Relaxed structures from a DFT study of the gas-phase oxidative addition RhH(CO)3 + SiH2Cl2 → RhH(SiH2Cl)Cl(CO)3

They can include metastable forms and fragments. Learned potentials proposed many of the starting structures.

A free molecule (3 C, 2 Cl, 3 H, 3 O, 1 Rh and 1 Si atoms, singlet), relaxed in ωB97X-D3(BJ):
13
pbc="F F F"
Rh 0.165 -0.489 -0.241
C 0.766 -2.332 -1.026
O 1.2 -3.315 -1.366
C 0.012 0.535 -1.824
O -0.05 1.153 -2.771
C -1.817 -0.844 0.081
O -2.904 -0.985 0.346
Cl 0.576 -1.241 1.955
H 1.653 -0.013 -0.266
Si 0.151 1.4 1.145
H -0.977 1.34 2.099
H 1.437 1.647 1.818
Cl -0.213 3.145 0.05
